Relaxed structures from a DFT study of these cases:
- bis(cyclopentadienyl)dimethylhafnium adsorbed on a full inhibitor layer of (dimethylamino)trimethylsilane (bound by SiMe3(NMe2) + H* → SiC3H9* + C2H7N; 2.5 per nm²) on amorphous HfO2 with 6.7 OH per nm²
- the reaction O-H* + HfCp2Me2 → O-Hf(C5H5)2Me* + CH4 (HfCp2Me2 = bis(cyclopentadienyl)dimethylhafnium) at a full inhibitor layer of (dimethylamino)trimethylsilane (bound by SiMe3(NMe2) + H* → SiC3H9* + C2H7N; 2.5 per nm²) on amorphous HfO2 with 6.7 OH per nm²
- the reaction O-H* + HfCp2Me2 → O-Hf(C5H5)Me2* + CpH (HfCp2Me2 = bis(cyclopentadienyl)dimethylhafnium) at a full inhibitor layer of (dimethylamino)trimethylsilane (bound by SiMe3(NMe2) + H* → SiC3H9* + C2H7N; 2.5 per nm²) on amorphous HfO2 with 6.7 OH per nm²
- the reaction O-[C3H9Si]* + HfCp2Me2 → O-Hf(C5H5)2Me* + [C3H9Si]Me (HfCp2Me2 = bis(cyclopentadienyl)dimethylhafnium) at a full inhibitor layer of (dimethylamino)trimethylsilane (bound by SiMe3(NMe2) + H* → SiC3H9* + C2H7N; 2.5 per nm²) on amorphous HfO2 with 6.7 OH per nm²
- bis(cyclopentadienyl)dimethylhafnium adsorbed on a full inhibitor layer of (dimethylamino)trimethylsilane (bound by SiMe3(NMe2) + H* → SiC3H9* + C2H7N; 2.5 per nm²), less one molecule per cell, on amorphous HfO2 with 6.7 OH per nm²
- the reaction O-H* + HfCp2Me2 → O-Hf(C5H5)2Me* + CH4 (HfCp2Me2 = bis(cyclopentadienyl)dimethylhafnium) at a full inhibitor layer of (dimethylamino)trimethylsilane (bound by SiMe3(NMe2) + H* → SiC3H9* + C2H7N; 2.5 per nm²), less one molecule per cell, on amorphous HfO2 with 6.7 OH per nm²
- the reaction O-H* + HfCp2Me2 → O-Hf(C5H5)Me2* + CpH (HfCp2Me2 = bis(cyclopentadienyl)dimethylhafnium) at a full inhibitor layer of (dimethylamino)trimethylsilane (bound by SiMe3(NMe2) + H* → SiC3H9* + C2H7N; 2.5 per nm²), less one molecule per cell, on amorphous HfO2 with 6.7 OH per nm²
- the reaction O-[C3H9Si]* + HfCp2Me2 → O-Hf(C5H5)2Me* + [C3H9Si]Me (HfCp2Me2 = bis(cyclopentadienyl)dimethylhafnium) at a full inhibitor layer of (dimethylamino)trimethylsilane (bound by SiMe3(NMe2) + H* → SiC3H9* + C2H7N; 2.5 per nm²), less one molecule per cell, on amorphous HfO2 with 6.7 OH per nm²

They can include metastable forms and reference structures, such as a clean host or a free molecule. Learned potentials proposed many of the starting structures, and made any amorphous part.

A slab (C21H54Hf29O63Si3), relaxed in r2SCAN+rVV10 with the first 49 atoms held:
170
Lattice="11.0452 0 0 -0.3012 10.8186 0 0 0 32.5" pbc="T T F"
H 3.936 6.808 6
O 4.147 7.473 6.655
H 0.503 1.544 7.021
H 2.618 3.776 7.005
O 1.034 0.885 7.479
O 1.971 3.436 7.627
H 6.892 8.544 7.691
O 1.544 9.102 7.869
O 9.528 8.735 8.066
Hf 3.057 7.979 8.209
H 4.377 10.627 8.22
O 2.018 6.307 8.3
O 4.565 9.685 8.312
O 6.901 8.257 8.61
Hf -0.088 9.996 8.559
O 10.165 4.413 8.75
Hf 2.333 1.742 8.914
O 4.261 1.958 8.916
Hf 1.026 4.792 8.981
H 6.879 6.044 8.958
O 9.872 0.572 9.287
O 6.962 5.309 9.578
O 7.571 2.533 9.751
Hf 8.725 8.243 9.782
O 1.72 0.124 9.932
Hf 5.617 9.168 10.042
O 1.548 3.061 10.13
Hf 8.717 4.309 10.109
O 3.958 7.954 10.117
Hf 5.618 2.347 10.356
O 9.403 6.454 10.389
O 10.53 9.066 10.431
O 5.564 0.263 10.567
Hf 8.797 1.012 10.78
O 7.66 9.826 10.836
O 0.983 5.385 10.872
O 5.046 4.194 10.951
O 6.887 7.56 10.973
O 9.74 2.813 11.216
Hf 6.206 5.764 11.69
O 1.466 8.172 11.661
Hf 0.733 10.249 11.7
Hf -0.152 6.857 11.828
Hf 0.517 3.438 11.92
O 7.726 4.499 11.956
O 4.279 2.079 12.061
O 6.846 1.814 12.203
Hf 3.387 7.977 12.179
O 5.192 9.052 12.168
O 9.964 0.182 12.263
O 4.174 6.125 12.344
O 0.997 1.493 12.35
Hf 5.175 0.304 12.642
O 10.286 5.047 12.598
O 2.786 10.193 12.569
Hf 4.038 3.955 12.808
O 9.403 8.103 12.798
Hf 7.379 8.694 12.752
O 2.068 4.017 13.152
O 6.741 6.891 13.469
O 6.708 10.464 13.491
Hf 7.486 3.149 13.58
O 5.808 4.317 13.587
O 0.44 9.913 13.734
O 0.381 6.884 13.928
Hf 10.778 1.069 13.993
O -0.065 3.161 14.198
O 2.987 8.106 14.25
O 8.849 1.743 14.311
O 4.497 0.022 14.556
Hf 10.234 5.16 14.583
O 3.861 2.802 14.819
O 8.292 4.695 14.834
Hf 10.136 8.61 14.753
Hf 2.25 10.078 14.758
O 6.478 1.888 14.933
H 5.751 4.875 14.933
O 7.932 8.764 14.862
O 1.548 1.242 15.077
Hf 1.865 3.344 15.1
O 3.216 5.248 15.147
Hf 7.888 0.153 15.164
Hf 7.442 6.664 15.375
Hf 1.89 6.826 15.394
O 9.609 10.535 15.395
O 9.478 6.843 15.626
O 0.756 5.032 15.817
Hf 4.834 1.468 15.92
O 5.852 5.313 15.857
O 0.98 8.649 15.88
O 3.38 0 16.685
O 6.654 0.232 16.845
Hf 4.176 4.88 16.911
O 6.764 7.481 17.039
O 2.572 3.431 17.145
H 10.503 2.996 17.233
O 2.877 6.577 17.248
H 0.121 1.351 17.332
H 2.755 0.134 17.402
O 5.128 2.977 17.43
H 6.121 7.012 17.588
H 6.043 3.076 17.716
H 8.322 8.794 17.832
C 0.009 2.297 17.87
H 9.15 10.361 18.044
H 2.857 7.057 18.081
H 7.669 4.146 18.151
C 8.354 9.71 18.422
Si 6.714 10.603 18.413
Si 1.639 3.003 18.456
O 5.017 5.678 18.559
H 8.248 5.728 18.628
H 5.1 8.72 18.629
H 10.427 2.116 18.75
H 0.796 5.275 18.94
H 4.365 10.295 18.946
H 3.581 1.567 19.032
H 8.02 1.98 18.994
C 7.741 4.832 19.001
H 0.322 9.117 19.053
C 5.257 9.685 19.113
C 7.265 1.326 19.437
C 2.578 1.709 19.442
H 8.618 9.44 19.448
H 2.075 0.737 19.474
C 1.343 4.509 19.495
H 6.348 1.9 19.569
H 8.393 4.365 19.745
H 2.28 4.954 19.841
Si 6.097 5.36 19.752
C 0.642 8.482 19.867
H 2.843 8.835 19.962
H 6.957 7.651 20.134
H 10.453 0.311 20.184
H 5.36 9.535 20.19
C 1.971 8.307 20.32
H 7.623 1.056 20.435
H 4.906 3.255 20.35
H 0.759 4.254 20.383
H 2.714 2.026 20.478
H 9.784 7.515 20.514
C -0.194 7.632 20.635
C 6.483 6.889 20.756
C 5.34 4.092 20.899
H 5.59 7.326 21.208
C 10.485 0.226 21.259
C 1.953 7.362 21.371
H 4.532 4.559 21.47
H 3.37 0.036 21.597
H 6.061 3.688 21.615
H 7.174 6.632 21.566
C 0.619 6.941 21.561
H 8.624 9.5 21.69
H 1.021 1.681 21.843
H 2.807 7.044 21.951
C 0.276 0.957 22.133
C 9.38 10.182 22.05
Hf 0.677 9.353 22.238
H 0.28 6.229 22.297
C 2.678 10.338 22.479
H 3.41 9.559 22.73
H 2.973 0.243 23.3
C 9.726 10.386 23.404
C -0.001 0.543 23.453
C 0.703 8.326 24.231
H 0.506 0.885 24.343
H 1.561 7.649 24.303
H 9.306 9.865 24.25
H -0.188 7.728 24.449
H 0.792 9.063 25.036

A slab (C21H54Hf29O63Si3), relaxed in r2SCAN+rVV10 with the first 49 atoms held:
170
Lattice="11.0452 0 0 -0.3012 10.8186 0 0 0 32.5" pbc="T T F"
H 3.936 6.808 6
O 4.147 7.473 6.655
H 0.503 1.544 7.021
H 2.618 3.776 7.005
O 1.034 0.885 7.479
O 1.971 3.436 7.627
H 6.892 8.544 7.691
O 1.544 9.102 7.869
O 9.528 8.735 8.066
Hf 3.057 7.979 8.209
H 4.377 10.627 8.22
O 2.018 6.307 8.3
O 4.565 9.685 8.312
O 6.901 8.257 8.61
Hf -0.088 9.996 8.559
O 10.165 4.413 8.75
Hf 2.333 1.742 8.914
O 4.261 1.958 8.916
Hf 1.026 4.792 8.981
H 6.879 6.044 8.958
O 9.872 0.572 9.287
O 6.962 5.309 9.578
O 7.571 2.533 9.751
Hf 8.725 8.243 9.782
O 1.72 0.124 9.932
Hf 5.617 9.168 10.042
O 1.548 3.061 10.13
Hf 8.717 4.309 10.109
O 3.958 7.954 10.117
Hf 5.618 2.347 10.356
O 9.403 6.454 10.389
O 10.53 9.066 10.431
O 5.564 0.263 10.567
Hf 8.797 1.012 10.78
O 7.66 9.826 10.836
O 0.983 5.385 10.872
O 5.046 4.194 10.951
O 6.887 7.56 10.973
O 9.74 2.813 11.216
Hf 6.206 5.764 11.69
O 1.466 8.172 11.661
Hf 0.733 10.249 11.7
Hf -0.152 6.857 11.828
Hf 0.517 3.438 11.92
O 7.726 4.499 11.956
O 4.279 2.079 12.061
O 6.846 1.814 12.203
Hf 3.387 7.977 12.179
O 5.192 9.052 12.168
O 9.968 0.185 12.261
O 4.175 6.125 12.346
O 1 1.494 12.35
Hf 5.182 0.307 12.642
O 10.283 5.046 12.596
O 2.784 10.193 12.571
Hf 4.037 3.954 12.81
O 9.401 8.104 12.806
Hf 7.376 8.68 12.757
O 2.067 4.018 13.15
O 6.746 6.882 13.477
O 6.719 10.459 13.482
Hf 7.481 3.155 13.58
O 5.804 4.322 13.597
O 0.441 9.911 13.732
O 0.386 6.878 13.92
Hf 10.781 1.071 13.99
O -0.063 3.162 14.198
O 2.991 8.103 14.247
O 8.85 1.751 14.312
O 4.504 0.008 14.553
Hf 10.236 5.157 14.581
O 3.854 2.789 14.807
O 8.29 4.703 14.845
Hf 10.141 8.612 14.755
Hf 2.252 10.077 14.754
O 6.47 1.88 14.91
H 5.729 4.92 14.94
O 7.916 8.752 14.885
O 1.549 1.236 15.077
Hf 1.865 3.344 15.1
O 3.203 5.23 15.149
Hf 7.887 0.159 15.152
Hf 7.463 6.668 15.403
Hf 1.893 6.822 15.384
O 9.605 10.533 15.381
O 9.497 6.842 15.623
O 0.754 5.032 15.821
Hf 4.831 1.463 15.912
O 5.829 5.358 15.863
O 0.979 8.645 15.872
O 3.093 10.81 16.682
O 6.658 0.248 16.833
Hf 4.169 4.873 16.923
O 2.576 3.427 17.151
O 2.908 6.608 17.224
O 6.921 7.361 17.179
H 0.115 1.427 17.262
H 10.472 3.068 17.274
H 2.78 0.118 17.411
O 5.153 2.978 17.395
H 6.07 3.107 17.661
H 6.265 6.901 17.717
C -0.004 2.337 17.857
H 9.235 10.401 17.922
H 2.926 7.115 18.039
H 8.313 8.872 17.964
C 8.432 9.855 18.426
Si 6.832 10.803 18.407
H 8.034 2.288 18.483
Si 1.628 3.014 18.46
H 10.44 2.083 18.736
O 4.897 5.553 18.658
H 0.768 5.272 18.926
H 5.311 8.933 18.87
H 3.575 1.628 19.12
C 7.479 1.656 19.186
H 4.507 10.478 19.156
H 2.07 0.696 19.288
H 0.309 9.538 19.265
C 5.447 9.934 19.287
C 2.528 1.68 19.426
H 6.575 2.183 19.489
C 1.336 4.53 19.492
H 7.743 4.518 19.532
H 7.721 6.276 19.461
H 8.746 9.715 19.464
H 2.265 5.004 19.821
H 9.877 7.383 19.806
C 7.378 5.414 20.041
H 8.11 1.56 20.074
C 0.481 8.85 20.079
Si 5.51 5.415 20.172
H 4.915 2.984 20.333
H 0.762 4.272 20.386
C 10.731 7.72 20.373
H 5.635 9.848 20.36
H 10.292 0.662 20.5
H 2.513 1.884 20.498
H 5.267 7.795 20.906
C 4.908 3.846 20.999
H 7.851 5.446 21.027
H 7.748 8.106 20.998
C 1.51 8.927 21.046
H 2.262 9.699 21.115
H 3.822 6.847 21.241
C 4.915 6.821 21.241
H 0.712 0.873 21.444
H 3.883 3.971 21.358
C 10.715 0.546 21.503
C 0.231 7.093 21.523
H 7.597 10.686 21.728
H 5.529 3.606 21.866
C 1.36 7.837 21.933
H -0.139 6.192 21.988
C 8.019 8.513 21.96
H 10.182 1.237 22.164
H 5.245 6.687 22.276
Hf 10.371 9.268 22.307
C 7.923 9.867 22.35
H 1.982 7.63 22.789
H 8.689 6.713 23.093
C 8.516 7.777 23.066
C 8.368 9.971 23.686
H 1.529 10.085 23.856
C 8.726 8.681 24.131
C 0.544 9.7 24.14
H 8.759 0.065 24.254
H 0.72 8.835 24.789
H 0.053 10.461 24.757
H 9.123 8.435 25.104

A slab (C21H54Hf29O63Si3), relaxed in r2SCAN+rVV10 with the first 49 atoms held:
170
Lattice="11.0452 0 0 -0.3012 10.8186 0 0 0 32.5" pbc="T T F"
H 3.936 6.808 6
O 4.147 7.473 6.655
H 0.503 1.544 7.021
H 2.618 3.776 7.005
O 1.034 0.885 7.479
O 1.971 3.436 7.627
H 6.892 8.544 7.691
O 1.544 9.102 7.869
O 9.528 8.735 8.066
Hf 3.057 7.979 8.209
H 4.377 10.627 8.22
O 2.018 6.307 8.3
O 4.565 9.685 8.312
O 6.901 8.257 8.61
Hf -0.088 9.996 8.559
O 10.165 4.413 8.75
Hf 2.333 1.742 8.914
O 4.261 1.958 8.916
Hf 1.026 4.792 8.981
H 6.879 6.044 8.958
O 9.872 0.572 9.287
O 6.962 5.309 9.578
O 7.571 2.533 9.751
Hf 8.725 8.243 9.782
O 1.72 0.124 9.932
Hf 5.617 9.168 10.042
O 1.548 3.061 10.13
Hf 8.717 4.309 10.109
O 3.958 7.954 10.117
Hf 5.618 2.347 10.356
O 9.403 6.454 10.389
O 10.53 9.066 10.431
O 5.564 0.263 10.567
Hf 8.797 1.012 10.78
O 7.66 9.826 10.836
O 0.983 5.385 10.872
O 5.046 4.194 10.951
O 6.887 7.56 10.973
O 9.74 2.813 11.216
Hf 6.206 5.764 11.69
O 1.466 8.172 11.661
Hf 0.733 10.249 11.7
Hf -0.152 6.857 11.828
Hf 0.517 3.438 11.92
O 7.726 4.499 11.956
O 4.279 2.079 12.061
O 6.846 1.814 12.203
Hf 3.387 7.977 12.179
O 5.192 9.052 12.168
O 9.96 0.18 12.265
O 0.993 1.49 12.344
O 4.174 6.119 12.341
Hf 5.172 0.303 12.643
O 10.287 5.045 12.593
O 2.787 10.192 12.565
Hf 4.04 3.962 12.805
O 9.4 8.101 12.796
Hf 7.379 8.694 12.753
O 2.074 3.995 13.152
O 6.735 6.889 13.47
O 6.703 10.461 13.495
Hf 7.486 3.142 13.584
O 5.806 4.306 13.591
O 0.44 9.908 13.732
O 0.377 6.887 13.923
Hf 10.782 1.067 13.99
O -0.066 3.16 14.198
O 2.992 8.107 14.244
O 8.854 1.741 14.312
O 4.485 0.038 14.554
Hf 10.229 5.161 14.576
O 8.29 4.69 14.83
Hf 10.136 8.606 14.753
Hf 2.246 10.084 14.762
O 6.484 1.883 14.943
O 3.87 2.815 14.908
H 5.758 4.853 14.938
O 7.933 8.762 14.859
O 1.561 1.238 15.061
Hf 1.865 3.344 15.107
O 3.212 5.243 15.126
Hf 7.897 0.15 15.163
Hf 7.432 6.657 15.373
Hf 1.9 6.826 15.384
O 9.615 10.531 15.392
O 9.47 6.838 15.631
O 0.753 5.043 15.802
O 5.857 5.288 15.863
O 0.981 8.644 15.878
Hf 4.857 1.442 15.951
O 3.095 10.785 16.691
O 6.68 0.227 16.854
Hf 4.169 4.845 16.898
H 10.429 2.653 16.994
O 6.715 7.505 17.007
O 2.481 3.508 17.179
O 2.922 6.588 17.22
H 0.317 1.202 17.373
O 5.061 2.928 17.483
H 2.539 10.775 17.475
H 6.08 7.033 17.561
C -0.014 2.165 17.769
H 8.35 8.779 17.809
H 5.927 3.007 17.899
H 2.992 7.124 18.016
H 7.648 4.139 18.091
H 9.186 10.334 18.06
H 0.091 5.353 18.277
Si 1.38 3.246 18.397
C 8.384 9.68 18.421
Si 6.748 10.583 18.418
H 8.237 5.737 18.511
H 10.353 1.977 18.609
O 5 5.623 18.559
H 5.062 8.759 18.608
C 7.751 4.846 18.92
H 8.043 1.979 19.002
C 0.673 4.834 19.041
H 4.4 10.345 19.01
H 0.729 7.804 19.095
C 5.275 9.699 19.119
C 7.305 1.305 19.444
H 2.901 1.559 19.408
H 1.469 5.503 19.372
H 8.649 9.379 19.438
H 0.855 10.454 19.391
H 6.378 1.859 19.592
H 8.434 4.409 19.653
Si 6.131 5.369 19.72
C 2.274 2.373 19.778
C 1.356 8.328 19.801
H 0.021 4.644 19.898
C 1.416 9.731 19.966
H 6.958 7.678 20.054
H 5.397 9.5 20.184
H 2.921 3.066 20.318
H 7.668 1.037 20.442
H 1.56 1.957 20.493
H 5.114 3.202 20.467
H 10.173 0.404 20.632
H 9.666 7.113 20.631
C 6.484 6.923 20.685
C 2.226 7.744 20.753
C 5.484 4.11 20.943
H 2.375 6.688 20.919
C 2.322 10.011 21.024
H 5.57 7.348 21.105
H 2.902 0.17 21.384
H 4.654 4.546 21.508
H 7.168 6.695 21.506
C 2.825 8.781 21.499
C 10.22 0.022 21.64
H 10.868 6.223 21.554
C 10.197 7.088 21.589
H 6.255 3.821 21.662
H 8.288 9.318 21.679
Hf 0.368 8.897 22.078
C 9.074 9.85 22.193
H 3.527 8.656 22.308
H 9.451 6.903 22.368
H 0.848 1.187 22.555
C 0.082 0.432 22.652
C 9.464 9.643 23.533
H 1.819 7.14 23.729
C 10.539 10.512 23.82
C 1.265 8.059 23.951
H 9.038 8.919 24.21
H 1.964 8.732 24.461
H 0.481 7.81 24.674
H 0.02 10.579 24.759

A slab (C9H38Hf28O63Si3), relaxed in r2SCAN+rVV10 with the first 49 atoms held:
141
Lattice="11.0452 0 0 -0.3012 10.8186 0 0 0 30" pbc="T T F"
H 3.936 6.808 6
O 4.147 7.473 6.655
H 0.503 1.544 7.021
H 2.618 3.776 7.005
O 1.034 0.885 7.479
O 1.971 3.436 7.627
H 6.892 8.544 7.691
O 1.544 9.102 7.87
O 9.528 8.735 8.066
Hf 3.057 7.979 8.209
H 4.377 10.627 8.22
O 2.018 6.307 8.3
O 4.565 9.685 8.312
O 6.901 8.257 8.61
Hf -0.088 9.996 8.559
O 10.165 4.413 8.75
Hf 2.333 1.742 8.914
O 4.261 1.958 8.916
Hf 1.026 4.792 8.981
H 6.879 6.044 8.958
O 9.872 0.572 9.287
O 6.962 5.309 9.578
O 7.571 2.533 9.751
Hf 8.725 8.243 9.782
O 1.72 0.124 9.932
Hf 5.617 9.168 10.042
O 1.548 3.061 10.13
Hf 8.717 4.309 10.109
O 3.958 7.954 10.117
Hf 5.618 2.347 10.356
O 9.403 6.454 10.389
O 10.53 9.066 10.431
O 5.564 0.263 10.567
Hf 8.797 1.012 10.78
O 7.66 9.826 10.836
O 0.983 5.385 10.872
O 5.046 4.194 10.951
O 6.887 7.56 10.973
O 9.74 2.813 11.216
Hf 6.206 5.764 11.69
O 1.466 8.172 11.661
Hf 0.733 10.249 11.7
Hf -0.152 6.857 11.828
Hf 0.517 3.438 11.92
O 7.726 4.499 11.956
O 4.279 2.079 12.061
O 6.846 1.814 12.203
Hf 3.387 7.977 12.179
O 5.192 9.052 12.168
O 9.962 0.182 12.264
O 4.172 6.122 12.345
O 0.994 1.492 12.351
Hf 5.176 0.304 12.643
O 10.287 5.045 12.597
O 2.785 10.194 12.568
Hf 4.037 3.958 12.809
O 9.403 8.102 12.799
Hf 7.379 8.694 12.753
O 2.068 4.002 13.155
O 6.738 6.891 13.469
O 6.708 10.463 13.493
Hf 7.489 3.145 13.582
O 5.808 4.31 13.588
O 0.44 9.914 13.733
O 0.383 6.883 13.922
Hf 10.777 1.069 13.994
O -0.067 3.162 14.205
O 2.995 8.108 14.245
O 8.85 1.739 14.311
O 4.497 0.022 14.555
Hf 10.236 5.16 14.582
O 8.295 4.694 14.83
Hf 10.137 8.61 14.753
Hf 2.249 10.082 14.758
O 6.484 1.886 14.94
O 3.863 2.803 14.855
H 5.762 4.865 14.926
O 7.933 8.763 14.861
O 1.544 1.241 15.084
Hf 1.862 3.343 15.11
O 3.213 5.236 15.131
Hf 7.89 0.149 15.169
Hf 7.444 6.662 15.373
Hf 1.898 6.827 15.381
O 9.61 10.533 15.398
O 9.48 6.842 15.624
O 0.76 5.043 15.817
Hf 4.845 1.455 15.931
O 5.86 5.301 15.853
O 0.987 8.644 15.871
O 3.377 0 16.683
O 6.651 0.215 16.848
Hf 4.181 4.86 16.891
O 6.761 7.479 17.033
O 2.538 3.457 17.168
O 2.925 6.594 17.214
H -0.015 1.646 17.262
H 2.742 0.152 17.388
H 10.371 3.295 17.418
O 5.105 2.955 17.451
H 6.123 7.003 17.583
H 6.005 3.044 17.785
C 10.95 2.517 17.922
H 8.329 8.779 17.943
H 3.035 7.13 18.002
H 7.637 4.128 18.103
H 9.122 10.367 18.107
Si 6.677 10.579 18.424
Si 1.582 3.117 18.489
O 5.007 5.663 18.547
C 8.33 9.718 18.496
H 8.238 5.694 18.602
H 5.077 8.687 18.584
H 10.377 2.2 18.8
H 0.916 5.444 18.935
H 4.311 10.24 18.934
H 7.927 1.977 19.011
C 7.723 4.798 18.964
C 5.213 9.643 19.089
H 1.981 0.763 19.239
H 3.47 1.722 19.318
C 7.184 1.308 19.452
C 2.391 1.748 19.484
C 1.413 4.662 19.513
H 8.582 9.5 19.539
H 6.255 1.862 19.587
H 8.375 4.313 19.695
Si 6.093 5.339 19.734
H 2.387 5.042 19.833
H 6.948 7.631 20.125
H 5.317 9.464 20.161
H 4.851 3.262 20.352
H 0.821 4.469 20.411
H 7.544 1.042 20.451
H 2.228 1.894 20.555
C 6.486 6.858 20.741
C 5.337 4.077 20.891
H 5.595 7.278 21.211
H 4.571 4.564 21.501
H 7.192 6.599 21.536
H 6.073 3.641 21.57

A slab (C21H54Hf29O63Si3), relaxed in r2SCAN+rVV10 with the first 49 atoms held:
170
Lattice="11.0452 0 0 -0.3012 10.8186 0 0 0 32.5" pbc="T T F"
H 3.936 6.808 6
O 4.147 7.473 6.655
H 0.503 1.544 7.021
H 2.618 3.776 7.005
O 1.034 0.885 7.479
O 1.971 3.436 7.627
H 6.892 8.544 7.691
O 1.544 9.102 7.869
O 9.528 8.735 8.066
Hf 3.057 7.979 8.209
H 4.377 10.627 8.22
O 2.018 6.307 8.3
O 4.565 9.685 8.312
O 6.901 8.257 8.61
Hf -0.088 9.996 8.559
O 10.165 4.413 8.75
Hf 2.333 1.742 8.914
O 4.261 1.958 8.916
Hf 1.026 4.792 8.981
H 6.879 6.044 8.958
O 9.872 0.572 9.287
O 6.962 5.309 9.578
O 7.571 2.533 9.751
Hf 8.725 8.243 9.782
O 1.72 0.124 9.932
Hf 5.617 9.168 10.042
O 1.548 3.061 10.13
Hf 8.717 4.309 10.109
O 3.958 7.954 10.117
Hf 5.618 2.347 10.356
O 9.403 6.454 10.389
O 10.53 9.066 10.431
O 5.564 0.263 10.567
Hf 8.797 1.012 10.78
O 7.66 9.826 10.836
O 0.983 5.385 10.872
O 5.046 4.194 10.951
O 6.887 7.56 10.973
O 9.74 2.813 11.216
Hf 6.206 5.764 11.69
O 1.466 8.172 11.661
Hf 0.733 10.249 11.7
Hf -0.152 6.857 11.828
Hf 0.517 3.438 11.92
O 7.726 4.499 11.956
O 4.279 2.079 12.061
O 6.846 1.814 12.203
Hf 3.387 7.977 12.179
O 5.192 9.052 12.168
O 9.976 0.178 12.251
O 1.002 1.507 12.36
O 4.148 6.124 12.377
Hf 5.177 0.313 12.631
O 10.301 5.04 12.617
O 2.783 10.189 12.555
Hf 4.036 3.935 12.788
O 9.386 8.109 12.764
Hf 7.355 8.697 12.766
O 2.072 4.093 13.238
O 6.732 6.89 13.48
O 6.644 10.462 13.529
Hf 7.449 3.171 13.605
O 5.79 4.354 13.563
O 0.437 9.899 13.742
O 0.361 6.916 13.912
Hf 10.736 1.046 13.982
O -0.08 3.123 14.238
O 2.979 8.151 14.237
O 8.809 1.71 14.278
O 4.387 0.28 14.493
Hf 10.277 5.149 14.596
Hf 10.07 8.597 14.718
Hf 2.272 10.133 14.736
O 3.849 3.024 14.827
O 8.337 4.638 14.831
O 7.946 8.791 14.815
O 6.445 1.964 14.984
O 1.558 1.195 15.057
Hf 7.86 0.148 15.181
Hf 1.854 3.218 15.153
H 5.659 4.744 15.27
Hf 7.363 6.571 15.388
Hf 1.857 6.961 15.41
O 9.596 10.539 15.389
O 9.444 6.824 15.58
O 0.935 5.04 15.713
O 0.981 8.65 15.946
Hf 4.8 1.594 15.984
O 5.892 5.228 16.09
O 3.329 6.17 16.414
O 3.223 10.768 16.656
O 6.631 0.283 16.854
O 6.654 7.658 16.864
O 2.61 3.135 17.143
H 10.975 1.152 17.284
H 8.86 2.174 17.306
H 6.16 7.182 17.549
H 3.006 10.446 17.539
H 1.309 0.124 17.583
O 5.201 2.967 17.576
H 6.149 3.163 17.589
Hf 4.204 4.924 17.638
H 8.215 4.853 17.558
H 9.211 9.984 17.792
H 3.751 7.94 17.908
C 0.744 0.959 17.984
H 10.658 3.657 18.016
H 8.697 6.484 18.075
H 7.904 8.866 18.208
Si 7.422 0.388 18.326
C 8.388 1.991 18.28
Si 1.704 2.503 18.416
C 8.445 5.481 18.425
H 7.793 2.872 18.518
H 1.326 8.909 18.525
C 8.36 9.825 18.461
C 0.367 3.724 18.803
H 0.736 4.743 18.833
O 5.644 5.741 18.758
H 0.278 0.627 18.92
H 9.343 5.08 18.89
C 3.44 8.318 18.871
H 9.194 1.967 19.016
O 2.989 5.351 19.136
H 0.003 6.972 19.137
C 2.171 8.839 19.194
H 8.764 9.781 19.477
H 3.41 1.153 19.578
Si 7.022 5.582 19.625
C 6.205 0.421 19.716
H 5.601 1.328 19.673
H 10.905 3.502 19.747
H 5.23 10.385 19.681
C 2.849 2.061 19.814
C 4.226 8.321 20.048
H 3.559 2.853 20.054
H 5.243 7.978 20.121
C 0.243 6.8 20.193
H 7.423 7.98 20.248
H 6.36 3.245 20.294
H 10.749 5.903 20.507
Hf 2.478 6.642 20.51
C 2.188 9.214 20.564
H 6.716 0.406 20.682
H 2.271 1.842 20.717
C 6.907 4.076 20.742
H -0.184 7.644 20.747
C 7.38 7.022 20.766
H 7.901 3.71 21.015
C 3.46 8.916 21.081
H 1.357 9.63 21.115
H 8.372 6.853 21.197
H 4.136 4.208 21.623
H 6.67 7.102 21.592
H 1.478 3.878 21.671
H 6.396 4.346 21.67
H 4.292 0.898 22.138
C 2.022 4.713 22.085
C 3.42 4.887 22.057
H 3.793 9.087 22.092
C 3.718 6.141 22.635
H 5.477 2.11 22.657
C 1.453 5.848 22.712
H 4.703 6.565 22.759
H 0.401 6.019 22.877
C 4.714 1.413 22.998
C 2.495 6.725 23.059
H 3.932 1.962 23.519
H 2.38 7.683 23.543
H 5.166 0.689 23.675
